Relaxed point defects in Sc3ReSi3 (Pnma)

Each is one defect in a periodic cell, named by the atoms that it adds and removes. Nearby atoms may have rearranged, and its site needn't be the most stable one. Unless it was free, the lattice is the bulk crystal's, which may come from another functional.

One Sc vacancy (Re12Sc35Si36), relaxed in r2SCAN:
83
Lattice="0 0 -10.5616 0 -11.5936 0 -11.8235 0 0" pbc="T T T"
Si -2.137 -10.627 -10.543
Si -9.718 -4.831 -10.52
Si -9.787 -8.768 -10.195
Si -9.787 -0.893 -10.195
Sc -4.613 -6.704 -9.77
Sc -4.613 -2.958 -9.77
Sc -4.72 -10.627 -9.749
Re -2.122 -8.506 -9.344
Sc -11.63 -6.734 -9.273
Re -2.126 -4.831 -9.343
Sc -11.63 -2.928 -9.273
Re -2.122 -1.155 -9.344
Sc -11.658 -10.627 -9.1
Sc -8.336 -6.745 -8.885
Sc -8.336 -2.916 -8.885
Sc -8.297 -10.627 -8.636
Si -6.412 -4.831 -8.55
Si -6.427 -8.635 -8.549
Si -6.427 -1.026 -8.549
Si -4.111 -8.655 -7.975
Si -10.022 -4.831 -7.981
Si -4.111 -1.007 -7.975
Si -4.097 -4.831 -7.86
Si -10.046 -8.757 -7.75
Si -10.046 -0.904 -7.75
Si -0.55 -8.639 -7.31
Si -0.507 -4.831 -7.292
Si -0.55 -1.023 -7.31
Sc -2.43 -10.627 -7.166
Sc -2.401 -6.741 -6.912
Sc -2.401 -2.92 -6.912
Sc -5.755 -10.627 -6.656
Re -7.974 -8.476 -6.521
Sc -5.708 -6.714 -6.548
Re -8.041 -4.831 -6.497
Sc -5.708 -2.947 -6.548
Re -7.974 -1.186 -6.521
Sc -10.53 -6.681 -6.076
Sc -10.53 -2.981 -6.076
Si -3.86 -8.759 -5.586
Si -3.86 -0.902 -5.586
Si -8.251 -10.627 -5.541
Si -3.796 -4.831 -5.297
Si -8 -6.689 -4.958
Si -8 -2.973 -4.958
Sc -1.294 -8.773 -4.48
Sc -1.233 -4.831 -4.462
Sc -1.294 -0.888 -4.48
Re -3.8 -10.627 -4.064
Re -3.816 -6.948 -4.055
Re -3.816 -2.713 -4.055
Sc -6.149 -8.729 -4.015
Sc -6.149 -0.932 -4.015
Sc -6.089 -4.831 -3.902
Sc -9.447 -8.756 -3.688
Sc -9.447 -0.905 -3.688
Sc -9.454 -4.831 -3.416
Si -11.298 -6.834 -3.242
Si -11.298 -2.827 -3.242
Si -11.354 -10.627 -3.149
Si -7.756 -10.627 -2.692
Si -1.814 -6.803 -2.694
Si -1.814 -2.859 -2.694
Si -7.751 -6.803 -2.587
Si -7.751 -2.858 -2.587
Si -1.834 -10.627 -2.549
Si -5.439 -10.627 -2.017
Si -5.411 -6.811 -2.034
Si -5.411 -2.85 -2.034
Sc -3.534 -4.831 -1.872
Sc -3.525 -8.713 -1.644
Sc -3.525 -0.948 -1.644
Sc -0.163 -4.831 -1.376
Re -9.705 -10.627 -1.172
Sc -0.221 -8.718 -1.244
Re -9.727 -6.955 -1.195
Re -9.727 -2.706 -1.195
Sc -0.221 -0.943 -1.244
Sc -7.246 -8.747 -0.793
Sc -7.158 -4.831 -0.809
Sc -7.246 -0.914 -0.793
Si -2.075 -6.691 -0.314
Si -2.075 -2.97 -0.314

One Re vacancy (Re11Sc36Si36, net moment 1.2 μB), relaxed in r2SCAN:
83
Lattice="0 0 -10.5616 0 -11.5936 0 -11.8235 0 0" pbc="T T T"
Si -9.743 -8.705 -10.379
Si -9.743 -0.956 -10.379
Si -9.751 -4.831 -10.28
Sc -4.59 -10.627 -9.762
Sc -4.63 -6.784 -9.755
Sc -4.63 -2.877 -9.755
Re -2.108 -8.739 -9.344
Sc -11.626 -6.779 -9.252
Re -2.096 -4.831 -9.344
Sc -11.626 -2.882 -9.252
Re -2.108 -0.922 -9.344
Sc -11.645 -10.627 -9.233
Sc -8.318 -10.627 -8.918
Sc -8.303 -6.784 -8.833
Sc -8.303 -2.877 -8.833
Si -6.409 -8.728 -8.518
Si -6.442 -4.831 -8.523
Si -6.409 -0.933 -8.518
Si -4.102 -4.831 -7.965
Si -9.995 -8.703 -7.917
Si -4.089 -8.704 -7.91
Si -9.993 -4.831 -7.876
Si -9.995 -0.958 -7.917
Si -4.089 -0.957 -7.91
Si -0.5 -8.707 -7.305
Si -0.507 -4.831 -7.306
Si -0.5 -0.954 -7.305
Sc -2.389 -6.764 -7.003
Sc -2.389 -2.898 -7.003
Sc -2.392 -10.627 -6.945
Sc -5.74 -6.778 -6.597
Sc -5.74 -2.883 -6.597
Sc -5.696 -10.627 -6.536
Re -8.022 -8.856 -6.486
Re -8.003 -4.831 -6.484
Re -8.022 -0.805 -6.486
Sc -10.518 -10.627 -6.078
Sc -10.553 -6.778 -6.081
Sc -10.553 -2.883 -6.081
Si -3.837 -4.831 -5.587
Si -3.822 -8.661 -5.471
Si -3.822 -1 -5.471
Si -8.015 -6.827 -5.112
Si -8.015 -2.834 -5.112
Si -7.993 -10.627 -4.884
Sc -1.29 -8.671 -4.475
Sc -1.291 -4.831 -4.49
Sc -1.29 -0.991 -4.475
Re -3.816 -10.627 -4.072
Re -3.801 -6.677 -4.06
Re -3.801 -2.985 -4.06
Sc -6.129 -4.831 -4.019
Sc -6.083 -8.703 -3.942
Sc -6.083 -0.958 -3.942
Sc -9.416 -4.831 -3.631
Sc -9.45 -8.709 -3.469
Sc -9.45 -0.952 -3.469
Si -11.394 -10.627 -3.391
Si -11.306 -6.742 -3.252
Si -11.306 -2.919 -3.252
Si -1.831 -10.627 -2.68
Si -7.737 -6.748 -2.66
Si -7.737 -2.913 -2.66
Si -1.814 -6.748 -2.642
Si -1.814 -2.914 -2.642
Si -7.712 -10.627 -2.498
Si -5.366 -10.627 -2.016
Si -5.405 -6.741 -2.04
Si -5.405 -2.92 -2.04
Sc -3.517 -8.673 -1.716
Sc -3.514 -4.831 -1.668
Sc -3.517 -0.988 -1.716
Sc -0.192 -8.666 -1.329
Sc -0.187 -4.831 -1.286
Sc -0.192 -0.996 -1.329
Re -9.704 -6.722 -1.211
Re -9.704 -2.94 -1.211
Sc -7.125 -8.594 -0.788
Sc -7.226 -4.831 -0.809
Sc -7.125 -1.067 -0.788
Si -2.044 -10.627 -0.289
Si -2.082 -6.777 -0.21
Si -2.082 -2.885 -0.21

One Si vacancy (Re12Sc36Si35), relaxed in r2SCAN:
83
Lattice="0 0 -10.5616 0 -11.5936 0 -11.8235 0 0" pbc="T T T"
Si -9.761 -8.775 -10.269
Si -9.761 -0.886 -10.269
Sc -4.673 -10.627 -9.767
Sc -4.61 -6.715 -9.794
Sc -4.61 -2.947 -9.794
Re -2.108 -8.514 -9.366
Re -2.114 -4.831 -9.37
Re -2.108 -1.147 -9.366
Sc -11.612 -6.735 -9.325
Sc -11.612 -2.926 -9.325
Sc -11.662 -10.627 -9.201
Sc -8.309 -6.744 -8.933
Sc -8.309 -2.917 -8.933
Sc -8.3 -10.627 -8.668
Si -6.427 -8.646 -8.554
Si -6.405 -4.831 -8.567
Si -6.427 -1.015 -8.554
Si -4.1 -8.66 -7.992
Si -10.004 -4.831 -8.004
Si -4.1 -1.001 -7.992
Si -10.03 -8.658 -7.895
Si -4.095 -4.831 -7.89
Si -10.03 -1.003 -7.895
Si -0.535 -8.644 -7.342
Si -0.49 -4.831 -7.33
Si -0.535 -1.017 -7.342
Sc -2.391 -10.627 -7.157
Sc -2.402 -6.735 -6.95
Sc -2.402 -2.927 -6.95
Sc -5.721 -10.627 -6.658
Sc -5.705 -6.728 -6.567
Sc -5.705 -2.933 -6.567
Re -8.033 -8.487 -6.543
Re -8.036 -4.831 -6.511
Re -8.033 -1.175 -6.543
Sc -10.666 -10.627 -6.122
Sc -10.526 -6.706 -6.092
Sc -10.526 -2.955 -6.092
Si -3.854 -8.751 -5.611
Si -3.854 -0.911 -5.611
Si -8.074 -10.627 -5.434
Si -3.796 -4.831 -5.33
Si -7.987 -6.703 -4.978
Si -7.987 -2.959 -4.978
Sc -1.323 -8.738 -4.509
Sc -1.229 -4.831 -4.494
Sc -1.323 -0.923 -4.509
Re -3.811 -10.627 -4.087
Re -3.821 -6.938 -4.08
Re -3.821 -2.724 -4.08
Sc -6.131 -8.788 -4.01
Sc -6.131 -0.874 -4.01
Sc -6.074 -4.831 -3.922
Sc -9.412 -8.776 -3.647
Sc -9.412 -0.885 -3.647
Sc -9.421 -4.831 -3.415
Si -11.335 -10.627 -3.318
Si -11.293 -6.822 -3.277
Si -11.293 -2.84 -3.277
Si -1.812 -6.791 -2.718
Si -1.812 -2.871 -2.718
Si -1.822 -10.627 -2.611
Si -7.722 -6.848 -2.595
Si -7.722 -2.813 -2.595
Si -5.403 -10.627 -1.996
Si -5.391 -6.816 -2.046
Si -5.391 -2.845 -2.046
Sc -3.532 -4.831 -1.878
Sc -3.514 -8.713 -1.665
Sc -3.514 -0.949 -1.665
Sc -0.164 -4.831 -1.402
Re -9.7 -10.627 -1.256
Sc -0.194 -8.744 -1.303
Sc -0.194 -0.917 -1.303
Re -9.727 -6.956 -1.236
Re -9.727 -2.706 -1.236
Sc -7.238 -8.855 -0.839
Sc -7.13 -4.831 -0.849
Sc -7.238 -0.806 -0.839
Si -2.073 -6.698 -0.338
Si -2.073 -2.964 -0.338
Si -2.108 -10.627 -0.038
Si -9.693 -4.831 -0.012
